Relaxed structures from a DFT study of cyclo[C(CHCH3)CHCHCHCH] adsorbed on Si-terminated NiSi2(111)

They can include metastable forms and reference structures, such as a clean host or a free molecule. Learned potentials proposed many of the starting structures, and made any amorphous part.

A slab (C7H8Ni36Si72), relaxed in rev-vdW-DF2 with the first 54 atoms held:
123
Lattice="11.5344 0 0 -5.7672 9.9891 0 0 0 27.5" pbc="T T F"
Si 0 2.22 6
Si 3.845 2.22 6
Si 7.69 2.22 6
Si -1.922 5.55 6
Si 1.922 5.55 6
Si 5.767 5.55 6
Si -3.845 8.879 6
Si 0 8.879 6
Si 3.845 8.879 6
Ni 1.922 1.11 6.785
Ni 5.767 1.11 6.785
Ni 9.612 1.11 6.785
Ni 0 4.44 6.785
Ni 3.845 4.44 6.785
Ni 7.69 4.44 6.785
Ni -1.922 7.769 6.785
Ni 1.922 7.769 6.785
Ni 5.767 7.769 6.785
Si 0 0 7.57
Si 3.845 0 7.57
Si 7.69 0 7.57
Si -1.922 3.33 7.57
Si 1.922 3.33 7.57
Si 5.767 3.33 7.57
Si -3.845 6.659 7.57
Si 0 6.659 7.57
Si 3.845 6.659 7.57
Si 1.922 1.11 9.139
Si 5.767 1.11 9.139
Si 9.612 1.11 9.139
Si 0 4.44 9.139
Si 3.845 4.44 9.139
Si 7.69 4.44 9.139
Si -1.922 7.769 9.139
Si 1.922 7.769 9.139
Si 5.767 7.769 9.139
Ni 0 0 9.924
Ni 3.845 0 9.924
Ni 7.69 0 9.924
Ni -1.922 3.33 9.924
Ni 1.922 3.33 9.924
Ni 5.767 3.33 9.924
Ni -3.845 6.659 9.924
Ni 0 6.659 9.924
Ni 3.845 6.659 9.924
Si 0 2.22 10.709
Si 3.845 2.22 10.709
Si 7.69 2.22 10.709
Si -1.922 5.55 10.709
Si 1.922 5.55 10.709
Si 5.767 5.55 10.709
Si -3.845 8.879 10.709
Si 0 8.879 10.709
Si 3.845 8.879 10.709
Si -1.891 3.308 12.284
Si 1.95 3.311 12.273
Si 5.803 3.307 12.273
Si -3.814 6.642 12.272
Si 0.035 6.64 12.271
Si 3.876 6.643 12.272
Si -5.741 9.974 12.283
Si -1.892 9.972 12.272
Si 1.958 9.972 12.284
Ni -1.887 5.535 13.046
Ni 5.796 5.524 13.049
Ni 0.032 8.857 13.046
Ni 0.035 2.204 13.078
Ni 3.877 2.207 13.051
Ni 7.723 2.2 13.08
Ni 1.964 5.527 13.058
Ni -3.812 8.861 13.051
Ni 3.878 8.854 13.076
Si 1.964 1.089 13.837
Si 5.795 1.085 13.835
Si 9.65 1.086 13.844
Si 0.037 4.427 13.843
Si 7.728 4.426 13.837
Si -1.886 7.749 13.839
Si 1.953 7.746 13.845
Si 5.808 7.741 13.831
Si 3.884 4.418 13.865
Si 3.894 2.202 15.434
Si -1.867 5.548 15.43
Si 1.985 5.52 15.444
Si 5.816 5.514 15.432
Si -3.766 8.837 15.434
Si 0.03 8.838 15.43
Si 0.056 2.193 15.475
Si 7.74 2.189 15.483
Si 3.902 8.841 15.474
Ni 1.987 1.079 16.127
Ni 5.801 1.075 16.122
Ni 9.666 1.072 16.142
Ni 0.054 4.424 16.136
Ni 7.747 4.424 16.125
Ni 1.965 7.739 16.139
Ni 5.838 7.727 16.115
Ni 3.901 4.413 16.177
Ni -1.867 7.741 16.158
Si -1.871 3.33 16.888
Si 1.969 3.299 16.911
Si 5.834 3.294 16.905
Si -3.796 6.625 16.89
Si 0.056 6.631 16.889
Si 3.902 6.642 16.916
Si -5.675 9.938 16.873
Si -1.871 9.967 16.891
Si 1.935 9.953 16.894
C 9.714 1.035 18.299
C 10.963 0.225 18.652
C 8.355 0.415 18.677
C 9.628 2.526 18.669
H 4.876 9.21 18.985
H -1.052 2.926 19.238
C 7.61 1.516 19.338
H 0.858 1.749 19.318
C 8.312 2.669 19.341
H 2.66 9.474 19.268
C 0.393 0.816 19.674
H 6.605 1.393 19.744
H 7.957 3.618 19.745
H 1.21 0.105 19.873
H -0.119 1.028 20.628

A slab (C7H8Ni36Si72), relaxed in rev-vdW-DF2 with the first 54 atoms held:
123
Lattice="11.5344 0 0 -5.7672 9.9891 0 0 0 27.5" pbc="T T F"
Si 0 2.22 6
Si 3.845 2.22 6
Si 7.69 2.22 6
Si -1.922 5.55 6
Si 1.922 5.55 6
Si 5.767 5.55 6
Si -3.845 8.879 6
Si 0 8.879 6
Si 3.845 8.879 6
Ni 1.922 1.11 6.785
Ni 5.767 1.11 6.785
Ni 9.612 1.11 6.785
Ni 0 4.44 6.785
Ni 3.845 4.44 6.785
Ni 7.69 4.44 6.785
Ni -1.922 7.769 6.785
Ni 1.922 7.769 6.785
Ni 5.767 7.769 6.785
Si 0 0 7.57
Si 3.845 0 7.57
Si 7.69 0 7.57
Si -1.922 3.33 7.57
Si 1.922 3.33 7.57
Si 5.767 3.33 7.57
Si -3.845 6.659 7.57
Si 0 6.659 7.57
Si 3.845 6.659 7.57
Si 1.922 1.11 9.139
Si 5.767 1.11 9.139
Si 9.612 1.11 9.139
Si 0 4.44 9.139
Si 3.845 4.44 9.139
Si 7.69 4.44 9.139
Si -1.922 7.769 9.139
Si 1.922 7.769 9.139
Si 5.767 7.769 9.139
Ni 0 0 9.924
Ni 3.845 0 9.924
Ni 7.69 0 9.924
Ni -1.922 3.33 9.924
Ni 1.922 3.33 9.924
Ni 5.767 3.33 9.924
Ni -3.845 6.659 9.924
Ni 0 6.659 9.924
Ni 3.845 6.659 9.924
Si 0 2.22 10.709
Si 3.845 2.22 10.709
Si 7.69 2.22 10.709
Si -1.922 5.55 10.709
Si 1.922 5.55 10.709
Si 5.767 5.55 10.709
Si -3.845 8.879 10.709
Si 0 8.879 10.709
Si 3.845 8.879 10.709
Si -1.9 3.307 12.271
Si 1.955 3.315 12.281
Si 5.81 3.305 12.273
Si -3.813 6.632 12.277
Si 0.035 6.64 12.28
Si 3.875 6.639 12.28
Si -5.742 9.973 12.276
Si -1.884 9.972 12.276
Si 1.956 9.979 12.268
Ni 0.019 2.205 13.047
Ni 3.894 2.202 13.048
Ni 0.048 8.871 13.048
Ni 7.727 2.195 13.106
Ni -1.891 5.516 13.054
Ni 1.956 5.532 13.067
Ni 5.806 5.516 13.054
Ni -3.812 8.856 13.052
Ni 3.869 8.868 13.05
Si 1.957 1.099 13.789
Si -1.876 7.746 13.795
Si 5.794 7.744 13.805
Si 5.798 1.085 13.897
Si 9.657 1.084 13.901
Si 0.031 4.414 13.858
Si 3.886 4.414 13.857
Si 7.727 4.421 13.888
Si 1.96 7.757 13.859
Si 0.041 2.191 15.445
Si 3.909 2.191 15.445
Si -3.789 8.843 15.443
Si 0.069 8.856 15.444
Si 3.891 8.858 15.447
Si 7.743 2.188 15.498
Si -1.868 5.511 15.454
Si 1.973 5.522 15.453
Si 5.82 5.51 15.453
Ni 1.974 1.096 16.043
Ni -1.839 7.734 16.053
Ni 5.798 7.732 16.068
Ni 5.804 1.069 16.222
Ni 9.684 1.069 16.227
Ni 0.052 4.407 16.166
Ni 3.897 4.407 16.165
Ni 7.744 4.425 16.206
Ni 1.979 7.74 16.168
Si -1.866 3.305 16.915
Si 1.973 3.28 16.858
Si 5.814 3.304 16.912
Si 0.033 6.645 16.884
Si 3.912 6.641 16.873
Si -3.785 6.726 16.927
Si 1.974 9.953 16.916
Si -5.609 9.905 16.971
Si -1.967 9.909 16.957
C -3.737 7.283 18.856
C -3.758 8.745 18.93
C -4.929 9.593 19.03
C -2.586 9.613 18.976
H 5.689 6.832 19.238
H -2.745 6.907 19.159
C 2.687 0.936 19.434
H -1.652 9.201 19.377
H 5.669 9.186 19.426
C 1.328 0.924 19.463
H 6.793 5.473 19.527
H 3.331 1.794 19.628
C 6.685 6.564 19.623
H 0.679 1.77 19.685
H 6.722 6.824 20.694

A slab (C7H8Ni36Si72), relaxed in rev-vdW-DF2 with the first 54 atoms held:
123
Lattice="11.5344 0 0 -5.7672 9.9891 0 0 0 27.5" pbc="T T F"
Si 0 2.22 6
Si 3.845 2.22 6
Si 7.69 2.22 6
Si -1.922 5.55 6
Si 1.922 5.55 6
Si 5.767 5.55 6
Si -3.845 8.879 6
Si 0 8.879 6
Si 3.845 8.879 6
Ni 1.922 1.11 6.785
Ni 5.767 1.11 6.785
Ni 9.612 1.11 6.785
Ni 0 4.44 6.785
Ni 3.845 4.44 6.785
Ni 7.69 4.44 6.785
Ni -1.922 7.769 6.785
Ni 1.922 7.769 6.785
Ni 5.767 7.769 6.785
Si 0 0 7.57
Si 3.845 0 7.57
Si 7.69 0 7.57
Si -1.922 3.33 7.57
Si 1.922 3.33 7.57
Si 5.767 3.33 7.57
Si -3.845 6.659 7.57
Si 0 6.659 7.57
Si 3.845 6.659 7.57
Si 1.922 1.11 9.139
Si 5.767 1.11 9.139
Si 9.612 1.11 9.139
Si 0 4.44 9.139
Si 3.845 4.44 9.139
Si 7.69 4.44 9.139
Si -1.922 7.769 9.139
Si 1.922 7.769 9.139
Si 5.767 7.769 9.139
Ni 0 0 9.924
Ni 3.845 0 9.924
Ni 7.69 0 9.924
Ni -1.922 3.33 9.924
Ni 1.922 3.33 9.924
Ni 5.767 3.33 9.924
Ni -3.845 6.659 9.924
Ni 0 6.659 9.924
Ni 3.845 6.659 9.924
Si 0 2.22 10.709
Si 3.845 2.22 10.709
Si 7.69 2.22 10.709
Si -1.922 5.55 10.709
Si 1.922 5.55 10.709
Si 5.767 5.55 10.709
Si -3.845 8.879 10.709
Si 0 8.879 10.709
Si 3.845 8.879 10.709
Si -1.88 3.305 12.273
Si 1.948 3.305 12.268
Si 5.8 3.313 12.28
Si -3.816 6.638 12.281
Si 0.034 6.635 12.276
Si 3.879 6.639 12.28
Si -5.736 9.981 12.271
Si -1.896 9.975 12.276
Si 1.962 9.975 12.277
Ni -1.882 5.516 13.048
Ni 1.954 5.512 13.048
Ni -3.822 8.87 13.047
Ni 0.04 2.2 13.106
Ni 3.866 2.204 13.05
Ni 7.738 2.203 13.054
Ni 5.799 5.529 13.067
Ni 0.037 8.862 13.052
Ni 3.889 8.869 13.054
Si 5.803 1.099 13.805
Si -1.895 7.744 13.789
Si 1.966 7.74 13.795
Si 1.968 1.083 13.901
Si 9.647 1.086 13.888
Si 0.037 4.425 13.896
Si 3.874 4.412 13.859
Si 7.733 4.417 13.857
Si 5.806 7.755 13.858
Si 3.886 2.19 15.447
Si -1.865 5.508 15.445
Si 1.977 5.5 15.444
Si 0.06 8.849 15.443
Si -3.799 8.858 15.445
Si 0.055 2.189 15.498
Si 7.75 2.193 15.454
Si 5.816 5.519 15.453
Si 3.905 8.851 15.454
Ni -1.884 7.731 16.044
Ni 5.815 1.101 16.069
Ni 1.995 7.714 16.052
Ni 1.994 1.067 16.228
Ni 9.652 1.07 16.206
Ni 0.054 4.428 16.222
Ni 3.898 4.405 16.168
Ni 7.744 4.41 16.165
Ni 5.822 7.74 16.166
Si -1.876 3.301 16.912
Si 1.98 3.302 16.916
Si 5.817 3.28 16.873
Si -3.777 6.64 16.858
Si 3.874 6.638 16.884
Si 1.895 9.903 16.927
Si -5.717 9.953 16.915
Si 0.048 6.738 16.956
Si -1.77 9.893 16.972
C 0.162 8.868 18.93
C 1.438 9.583 18.856
C -0.002 7.419 18.975
C -1.158 9.457 19.032
H 6.54 1.644 19.24
H 2.26 8.912 19.158
H 4.492 0.482 19.428
H 0.823 6.816 19.375
C -1.385 7.189 19.434
H 8.269 1.369 19.526
C -2.055 8.371 19.464
C 7.271 0.916 19.624
H -1.805 6.202 19.627
H -3.112 8.509 19.688
H 7.065 0.753 20.694

A slab (C7H8Ni36Si72), relaxed in rev-vdW-DF2 with the first 54 atoms held:
123
Lattice="11.5344 0 0 -5.7672 9.9891 0 0 0 27.5" pbc="T T F"
Si 0 2.22 6
Si 3.845 2.22 6
Si 7.69 2.22 6
Si -1.922 5.55 6
Si 1.922 5.55 6
Si 5.767 5.55 6
Si -3.845 8.879 6
Si 0 8.879 6
Si 3.845 8.879 6
Ni 1.922 1.11 6.785
Ni 5.767 1.11 6.785
Ni 9.612 1.11 6.785
Ni 0 4.44 6.785
Ni 3.845 4.44 6.785
Ni 7.69 4.44 6.785
Ni -1.922 7.769 6.785
Ni 1.922 7.769 6.785
Ni 5.767 7.769 6.785
Si 0 0 7.57
Si 3.845 0 7.57
Si 7.69 0 7.57
Si -1.922 3.33 7.57
Si 1.922 3.33 7.57
Si 5.767 3.33 7.57
Si -3.845 6.659 7.57
Si 0 6.659 7.57
Si 3.845 6.659 7.57
Si 1.922 1.11 9.139
Si 5.767 1.11 9.139
Si 9.612 1.11 9.139
Si 0 4.44 9.139
Si 3.845 4.44 9.139
Si 7.69 4.44 9.139
Si -1.922 7.769 9.139
Si 1.922 7.769 9.139
Si 5.767 7.769 9.139
Ni 0 0 9.924
Ni 3.845 0 9.924
Ni 7.69 0 9.924
Ni -1.922 3.33 9.924
Ni 1.922 3.33 9.924
Ni 5.767 3.33 9.924
Ni -3.845 6.659 9.924
Ni 0 6.659 9.924
Ni 3.845 6.659 9.924
Si 0 2.22 10.709
Si 3.845 2.22 10.709
Si 7.69 2.22 10.709
Si -1.922 5.55 10.709
Si 1.922 5.55 10.709
Si 5.767 5.55 10.709
Si -3.845 8.879 10.709
Si 0 8.879 10.709
Si 3.845 8.879 10.709
Si -1.889 3.315 12.281
Si 1.966 3.306 12.272
Si 5.79 3.306 12.272
Si -3.809 6.639 12.28
Si 0.031 6.639 12.28
Si 3.878 6.632 12.277
Si -5.729 9.972 12.276
Si -1.892 9.979 12.268
Si 1.947 9.973 12.276
Ni 0.052 2.203 13.048
Ni 7.71 2.204 13.048
Ni 0.02 8.87 13.048
Ni 3.88 2.195 13.106
Ni -1.886 5.532 13.067
Ni 1.962 5.515 13.054
Ni 5.799 5.516 13.054
Ni -3.8 8.869 13.05
Ni 3.878 8.856 13.051
Si 9.65 1.099 13.789
Si 1.947 7.745 13.797
Si 5.812 7.745 13.803
Si 1.953 1.084 13.901
Si 5.812 1.085 13.897
Si 0.043 4.413 13.859
Si 3.883 4.421 13.888
Si 7.723 4.414 13.856
Si -1.887 7.757 13.859
Si 0.069 2.191 15.445
Si 7.735 2.19 15.445
Si 3.903 8.843 15.443
Si -3.778 8.856 15.447
Si 0.043 8.858 15.444
Si 3.898 2.187 15.498
Si -1.862 5.522 15.453
Si 1.979 5.513 15.454
Si 5.825 5.509 15.453
Ni 9.671 1.096 16.044
Ni 1.951 7.736 16.055
Ni 5.849 7.731 16.066
Ni 1.959 1.067 16.229
Ni 5.839 1.071 16.221
Ni 0.059 4.408 16.168
Ni 3.902 4.425 16.206
Ni 7.749 4.407 16.163
Ni -1.865 7.741 16.168
Si -1.866 3.28 16.858
Si 1.974 3.305 16.914
Si 5.828 3.304 16.913
Si -3.804 6.64 16.874
Si 0.076 6.646 16.883
Si 3.897 6.726 16.927
Si -1.866 9.953 16.916
Si 2.076 9.91 16.957
Si 5.717 9.902 16.971
C 3.848 7.282 18.855
C 3.871 8.745 18.93
C 2.703 9.613 18.984
C 5.046 9.592 19.021
H 5.955 6.824 19.236
H 2.856 6.909 19.159
C 8.967 0.935 19.439
H 1.766 9.203 19.382
H 5.98 9.183 19.419
C 10.326 0.923 19.459
H 4.846 5.47 19.529
H 8.325 1.793 19.638
C 4.959 6.561 19.623
H -0.557 1.769 19.678
H 4.924 6.824 20.692
